Relaxed structures: GaOs on amorphous SiO2

The learned potential PET-MAD made the oxide and the electrode by melting and quenching. DFT then relaxed the atoms toward forces of 0.1 eV/Å.

A periodic stack of oxide and electrode (Ga37O68Os36Si34), relaxed in r2SCAN:
175
Lattice="10.5 0 0 0 10.5 0 0 0 25.1787" pbc="T T T"
Si 5.002 5.889 0.244
O 7.393 3.663 0.417
Si 2.259 6.999 0.372
O 1.414 5.648 0.726
O 3.813 0.352 0.818
O 3.774 6.725 0.814
O 6.409 0.536 0.896
Si 2.467 1.296 0.863
Si 9.271 8.171 0.883
O 7.651 8.326 0.908
O 9.573 6.586 0.964
O 1.185 0.375 1.181
O 9.841 3.905 1.184
O 1.787 8.299 1.171
O 6.195 6.038 1.331
Si 0.004 5.377 1.482
Si 8.359 3.411 1.698
Si 6.821 7.392 1.943
O 2.572 2.448 2.005
O 10.017 9.041 2.048
Si 1.086 9.486 1.992
O 8.229 1.847 2.209
Si 6.738 1.148 2.358
O 5.789 2.426 2.615
O 5.627 8.235 2.619
O 7.89 4.394 2.887
O 7.961 7.105 3.037
O 0.122 5.403 3.09
O 4.068 4.283 3.316
O 1.898 9.807 3.373
O 6.394 0.055 3.523
Si 2.884 3.108 3.472
Si 5.186 3.194 3.905
O 1.887 7.312 3.863
Si 5.75 9.108 3.978
O 1.508 3.497 4.226
O 3.93 2.226 4.432
Si 2.587 8.726 4.391
Si 7.876 4.426 4.51
Si 0.309 4.57 4.472
Si 8.118 7.363 4.619
O 4.194 9.046 4.552
O 6.433 3.677 4.848
O 9.383 3.859 4.886
O 9.687 7.78 4.861
O 6.899 8.429 4.96
Si 0.755 7.305 5.138
O 7.791 5.885 5.223
O 0.711 5.719 5.56
O 1.689 8.558 5.796
Ga 7.125 1.183 6.884
Ga 9.577 0.864 7.435
Ga 1.378 0.099 7.784
Ga 9.945 7.668 7.981
Ga 3.687 2.824 8.309
Ga 0.466 2.878 8.5
Os 5.514 1.313 8.84
Ga 5.796 9.14 8.944
Ga 1.781 8.332 9.001
Ga 1.172 5.849 9.149
Os 7.81 0.167 9.216
Ga 7.49 3.012 9.175
Os 3.45 10.444 9.284
Os 8.111 8.124 9.54
Ga 8.152 5.607 9.695
Os 10.196 9.804 9.79
Os 2.263 3.836 10.037
Ga 3.858 5.77 9.978
Os 1.482 1.213 10.168
Os 5.586 3.921 10.435
Os 3.87 8.284 10.383
Ga 9.284 1.836 10.469
Ga 6.008 6.998 10.534
Os 10.376 7.331 10.786
Os 4.018 1.923 10.99
Ga 6.356 0.772 11.19
Ga 0.107 4.334 11.202
Os 8.113 3.999 11.658
Ga 1.731 8.73 11.722
Ga 8.232 9.563 11.743
Os 2.111 6.086 11.9
Os 8.123 6.96 11.999
Os 0.084 0.458 12.172
Os 1.64 2.457 12.33
Os 3.747 4.103 12.308
Ga 3.9 10.043 12.252
Os 6.096 5.387 12.613
Os 8.28 1.505 12.82
Os 5.964 2.751 12.785
Os 5.878 8.278 12.844
Os 10.317 6.012 13.034
Ga 3.949 6.86 13.264
Os 10.066 8.684 13.319
Os 10.078 3.428 13.643
Os 5.93 0.178 13.712
Os 3.719 1.766 13.68
Os 1.868 9.954 14.002
Ga 8.107 5.193 14.08
Os 1.57 7.444 14.197
Os 2.086 4.823 14.274
Ga 7.935 8.042 14.398
Os 10.086 0.626 14.73
Os 4.719 4.387 14.661
Ga 1.536 2.337 14.935
Os 5.994 6.543 15.147
Ga 8.35 2.544 15.239
Ga 4.878 8.739 15.21
Ga 7.778 0.13 15.413
Os 5.768 2.221 15.488
Ga 10.234 4.961 15.602
Os 3.67 0.295 15.828
Ga 10.113 8.525 15.897
Ga 3.683 6.274 16.026
Os 8.248 6.395 16.448
Ga 6.777 4.333 16.527
Ga 1.212 0.436 16.61
Os 1.339 6.598 16.607
Ga 2.528 8.724 16.621
Ga 3.651 2.653 16.726
Ga 5.842 0.169 17.061
Ga 6.951 8.346 17.073
Ga 2.159 4.436 17.293
Ga 9.966 6.546 18.161
O 5.925 0.453 19.338
O 7.816 2.315 19.618
O 0.194 2.629 19.786
O 5.063 8.07 19.787
O 5.363 3.12 20.069
O 2.805 3.328 20.076
Si 6.358 1.852 20.192
Si 5.469 9.585 20.215
Si 9.175 2.662 20.424
O 10.232 6.464 20.369
O 4.236 5.547 20.499
Si 1.454 2.889 20.829
Si 4.145 3.941 20.768
Si 4.894 6.946 21.016
O 8.99 4.173 21.067
O 4.433 10.306 21.293
O 6.638 9.432 21.38
O 9.271 1.494 21.517
Si 10.206 5.167 21.47
O 1.544 8.05 21.536
O 6.337 6.503 21.64
Si 0.043 7.523 21.641
O 0.992 4.218 21.663
O 6.362 1.449 21.791
O 1.787 1.663 21.83
O 9.595 8.776 21.957
O 4.003 7.74 22.13
Si 5.765 0.001 22.294
O 3.988 3.655 22.374
O 10.284 6.265 22.685
Si 2.611 8.332 22.729
Si 9.207 1.309 23.101
Si 1.695 0.874 23.249
O 6.366 3.713 23.174
Si 6.902 6.578 23.166
O 2.422 9.907 23.172
Si 8.775 9.026 23.349
O 8.211 0.061 23.426
O 7.575 7.996 23.392
O 0.124 0.752 23.6
O 8.001 5.447 23.639
O 8.824 2.764 23.692
Si 4.874 3.461 23.718
O 5.431 10.132 23.82
Si 7.712 3.894 24.029
O 2.227 7.38 23.977
O 5.583 6.546 24.077
O 4.913 2.004 24.353
O 2.272 1.778 24.486
O 9.747 8.737 24.613
O 4.489 4.424 24.963
Si 5.138 0.608 25.097

A periodic stack of oxide and electrode (Ga37O68Os36Si34), relaxed in r2SCAN:
175
Lattice="10.5 0 0 0 10.5 0 0 0 27.1632" pbc="T T T"
O 4.221 4.392 0.223
Si 2.55 7.533 0.341
Si 4.137 2.833 0.653
O 8.347 3.011 0.662
O 5.672 2.338 0.768
Si 9.727 3.879 0.793
Si 4.869 5.709 0.911
O 0.561 3 1.069
O 3.662 6.74 1.205
O 6.308 8.858 1.159
O 1.87 8.624 1.304
Si 7.135 2.273 1.471
O 7.523 0.715 1.582
O 1.341 0.657 1.781
O 3.143 2.696 1.938
O 9.5 4.876 2.044
Si 1.576 2.229 2.063
O 5.741 5.246 2.195
Si 7.09 9.798 2.218
Si 1.615 9.714 2.451
O 8.412 9.004 2.648
O 6.913 2.966 2.927
Si 6.396 4.421 3.429
O 0.407 9.191 3.37
O 2.871 9.945 3.455
O 6.136 10.096 3.485
O 1.206 2.586 3.592
Si 9.29 5.366 3.567
O 9.652 6.918 3.633
Si 9.502 8.499 3.714
O 7.728 5.158 4.003
O 3.831 6.545 4.028
O 5.197 4.268 4.531
O 10.355 4.634 4.545
O 9.567 0.911 4.717
Si 1.078 3.622 4.823
Si 3.908 5.166 4.948
O 2.518 4.35 5.045
Si 5.823 9.933 5.06
Si 2.941 10.051 5.072
O 9.018 8.889 5.216
O 5.544 8.336 5.334
O 4.416 0.187 5.415
Si 4.155 7.487 5.356
O 2.942 8.52 5.639
O 1.674 0.34 5.68
Si 8.73 10.394 5.749
O 7.113 0.026 5.886
Si 0.259 1.119 5.873
O 0.647 2.679 6.086
O 4.221 6.113 6.29
O 9.753 0.366 6.98
Ga 4.566 7.122 8.661
Ga 3.244 9.125 8.823
Ga 4.438 2.054 8.962
Ga 10.007 3.917 8.964
Ga 7.862 5.051 8.968
Ga 3.829 4.591 9.202
Ga 10.127 8.33 9.302
Ga 7.777 7.898 9.553
Ga 1.937 6.753 9.751
Ga 1.789 1.858 9.888
Ga 5.872 9.855 9.917
Ga 8.059 1.956 10.241
Ga 5.962 3.649 10.243
Os 6.044 6.066 10.18
Os 1.544 4.322 10.278
Os 3.665 0.341 10.547
Ga 10.177 0.28 10.622
Os 1.511 9.121 10.654
Os 4.244 8.083 11.183
Os 10.186 2.73 11.287
Ga 9.953 5.426 11.29
Os 7.871 10.103 11.316
Os 5.945 1.636 11.634
Os 3.57 2.946 11.593
Os 3.443 5.57 11.641
Os 9.406 7.859 11.828
Os 6.742 7.852 11.961
Os 7.859 3.878 12.084
Ga 1.633 7.297 12.327
Os 1.75 1.112 12.363
Ga 5.741 5.24 12.675
Os 5.529 9.917 12.783
Os 1.392 4.246 12.898
Os 3.011 9.55 12.962
Os 8.167 6.082 13.11
Ga 0.255 9.548 13.158
Os 8.004 1.358 13.304
Ga 3.941 7.045 13.548
Os 3.979 1.476 13.696
Ga 10.319 1.855 13.77
Os 8.118 9.286 13.766
Os 0.15 6.108 13.86
Os 6.14 2.899 13.952
Os 3.81 4.177 13.98
Os 6.315 7.306 14.546
Ga 8.574 3.808 14.622
Os 1.934 2.506 14.844
Os 1.846 8.182 14.868
Os 6.177 0.638 15.025
Os 4.41 9.208 15.037
Ga 2.094 5.509 15.415
Ga 2.173 0.146 15.497
Os 6.137 4.891 15.525
Ga 9.953 8.743 15.537
Os 8.554 6.373 15.559
Os 8.539 0.394 15.925
Os 4.461 2.551 16.027
Os 4.181 6.74 15.954
Os 10.483 4.438 16.18
Ga 10.306 2.016 16.412
Ga 6.887 9.022 16.398
Ga 6.955 2.399 16.759
Ga 4.522 0.298 17.131
Ga 0.242 6.77 17.058
Ga 2.152 3.509 17.164
Os 6.514 6.727 17.344
Ga 8.295 4.512 17.405
Ga 4.421 4.75 17.438
Ga 2.394 7.909 17.401
Ga 9.124 10.009 18.043
Ga 4.763 8.397 18.07
Ga 8.535 7.612 18.323
Ga 6.429 4.912 19.057
O 9.602 6.756 20.016
O 10.485 1.309 20.546
O 10.007 4.092 20.724
O 0.753 9.096 20.949
Si 9.521 5.551 21.199
Si 10.218 7.834 21.166
Si 9.868 2.599 21.37
Si 0.631 0.149 21.534
O 8.316 2.293 21.602
O 8.859 8.444 21.793
O 8.057 5.446 21.892
O 1.966 0.909 22.103
O 0.065 6.494 22.097
O 5.773 2.177 22.305
O 2.851 6.255 22.417
Si 7.262 1.534 22.547
O 5.665 6.573 22.504
O 7.426 10.444 22.492
O 0.182 2.683 22.784
O 2.586 3.627 22.801
O 10.09 10.492 22.784
Si 8.738 9.604 22.902
Si 1.729 2.256 23.041
Si 6.967 5.764 23.062
Si 4.216 6.724 23.224
Si 2.563 5.071 23.56
O 6.345 4.432 23.705
Si 5.925 2.899 23.797
O 4.094 8.226 23.785
O 7.303 2.047 24.122
O 7.68 6.592 24.239
O 3.931 5.55 24.373
O 8.675 9.017 24.383
O 2.094 1.803 24.542
O 1.322 5.111 24.604
O 4.654 2.6 24.711
O 3.98 0.03 24.968
Si 8.631 7.571 25.098
Si 3.534 1.543 25.224
O 10.104 6.957 25.212
Si 4.239 8.966 25.211
Si 0.507 5.782 25.848
O 5.74 8.771 25.769
O 3.188 8.335 26.255
O 10.041 4.705 26.591
O 8.039 7.814 26.58
O 3.371 1.868 26.78
O 1.49 6.451 26.942
Si 6.484 7.99 26.972
O 5.882 6.496 27.097

A periodic stack of oxide and electrode (Ga37O68Os36Si34), relaxed in r2SCAN:
175
Lattice="10.5 0 0 0 10.5 0 0 0 27.8729" pbc="T T T"
O 3.994 2.385 0.031
O 6.949 9.227 0.708
Si 8.336 8.395 0.846
Si 5.476 9.801 0.995
O 1.97 1.115 1.083
Si 4.589 2.248 1.526
O 9.311 9.479 1.498
O 5.372 0.832 1.618
O 8.559 7.049 1.753
O 5.22 3.699 2.031
O 4.923 8.687 2.003
O 10.262 1.19 2.203
O 2.922 5.302 2.335
O 0.723 6.922 2.294
Si 1.333 1.536 2.548
O 3.31 2.534 2.609
Si 9.294 0.036 2.695
Si 9.698 6.526 2.803
Si 3.851 4.098 2.903
O 9.657 4.92 3.009
Si 2.091 6.514 3.084
O 7.835 0.635 3.161
O 0.927 2.988 3.245
O 3.119 7.707 3.435
Si 4.627 8.29 3.511
O 1.903 0.458 3.643
Si 10.102 3.658 3.936
O 9.894 9.829 4.016
O 8.728 2.834 4.202
O 5.657 7.226 4.226
O 9.362 7.178 4.243
O 4.078 4.412 4.449
O 4.812 9.645 4.388
Si 7.75 1.572 4.512
O 1.553 6.043 4.512
O 6.196 1.989 4.859
Si 2.179 0.473 5.247
O 3.31 1.674 5.352
O 0.168 4.059 5.42
Si 9.782 10.245 5.575
O 8.475 0.724 5.721
Si 6.002 7.07 5.834
Si 9.201 7.314 5.839
O 0.688 0.509 5.949
Si 4.865 1.897 5.853
Si 1.042 5.346 5.856
Si 4.55 9.646 6.007
O 2.914 9.712 6.018
Si 4.06 4.656 6.055
O 7.609 6.953 6.136
O 9.516 8.833 6.346
O 5.139 5.812 6.391
O 10.397 6.364 6.524
O 2.513 4.978 6.564
O 5.332 8.364 6.58
O 5.154 0.51 6.676
O 4.724 3.295 6.667
Ga 10.241 5.488 9.035
Ga 1.849 4.175 9.221
Ga 4.978 0.863 9.349
Ga 5.33 3.477 9.624
Ga 7.745 4.214 9.561
Ga 6.869 7.471 9.896
Ga 4.304 6.754 10.027
Ga 2.25 8.675 9.961
Os 3.194 2.379 10.247
Ga 10.101 8.288 10.266
Ga 7.284 10.116 10.255
Os 4.996 9.097 10.363
Ga 0.957 1.152 10.471
Ga 8.582 2.038 10.464
Os 1.535 6.4 10.629
Os 8.71 6.195 10.739
Os 3.232 0.076 11.197
Os 3.426 4.728 11.242
Os 9.472 10.482 11.333
Os 6.056 5.211 11.379
Ga 0.159 4.56 11.837
Os 8.324 3.927 12.159
Os 3.196 7.83 12.271
Ga 8.396 8.291 12.334
Ga 4.517 2.17 12.431
Os 5.798 7.653 12.5
Os 2.008 2.887 12.58
Ga 5.897 10.154 12.654
Os 1.293 0.052 12.861
Os 7.546 1.517 12.912
Os 10.062 1.944 13.154
Os 1.983 5.589 13.228
Ga 0.679 7.938 13.309
Os 7.547 6.026 13.439
Os 6.243 3.6 13.542
Ga 4.561 5.695 13.5
Os 3.526 9.852 13.783
Os 9.492 9.935 13.967
Ga 9.885 5.676 14.329
Os 5.192 1.257 14.671
Ga 2.382 1.51 14.78
Os 0.744 3.586 14.798
Os 3.73 3.602 14.757
Os 8.564 3.289 14.853
Os 2.886 7.586 14.878
Ga 5.354 8.072 14.927
Ga 7.921 8.246 15.049
Ga 7.716 0.758 15.217
Os 1.367 9.669 15.337
Os 10.334 1.446 15.693
Ga 2.188 5.399 15.837
Os 7.424 5.66 15.794
Os 6.046 3.461 16.071
Os 4.78 5.755 16.096
Os 3.897 9.84 16.343
Ga 0.633 7.509 16.364
Ga 9.741 9.738 16.765
Os 10.241 5.282 16.856
Os 4.151 1.846 16.96
Ga 6.108 0.008 17.097
Os 1.881 3.211 17.125
Os 6.414 7.878 17.184
Ga 1.918 0.632 17.356
Os 8.278 1.385 17.503
Ga 8.153 3.927 17.632
Ga 3.815 7.622 17.596
Ga 8.62 6.869 17.822
Ga 10.295 2.703 18.207
Ga 4.077 4.117 18.182
Ga 6.067 5.62 18.372
Ga 7.908 9.533 18.412
Ga 6.096 2.303 18.543
Ga 1.822 5.588 18.464
O 8.352 9.428 20.469
O 0.727 8.757 20.974
O 6.321 7.942 21.335
Si 9.811 9.438 21.348
O 10.11 0.513 21.47
O 3.543 8.516 21.456
O 1.916 6.535 21.699
Si 1.976 8.144 21.832
Si 7.47 8.972 21.835
O 4.485 6.085 21.985
Si 4.854 7.674 22.019
O 0.194 2.907 22.353
O 2.477 4.223 22.625
Si 3.019 5.734 22.597
O 8.957 8.673 22.551
Si 10.201 1.434 22.775
O 6.71 9.96 22.892
Si 1.023 3.934 23.292
O 1.723 8.499 23.41
O 0.165 5.285 23.631
O 5.056 8.118 23.573
O 8.855 1.377 23.74
O 0.602 0.682 23.945
O 3.024 6.354 24.112
Si 5.942 9.318 24.202
O 1.295 3.222 24.709
Si 2.221 7.641 24.715
O 9.042 6.967 24.943
Si 9.792 0.728 24.956
O 4.931 10.304 25.001
Si 10.315 5.964 25.084
O 7.048 8.692 25.205
O 9.402 9.758 25.473
O 1.006 6.97 25.555
Si 8.567 8.359 25.661
O 3.03 8.613 25.717
O 9.96 1.884 26.096
Si 0.423 3.218 26.07
O 10.167 4.677 26.116
Si 3.8 9.973 26.143
O 2.723 0.673 26.4
O 1.511 2.995 27.236
O 8.707 7.987 27.219
O 4.593 9.749 27.529
Si 2.514 1.774 27.587
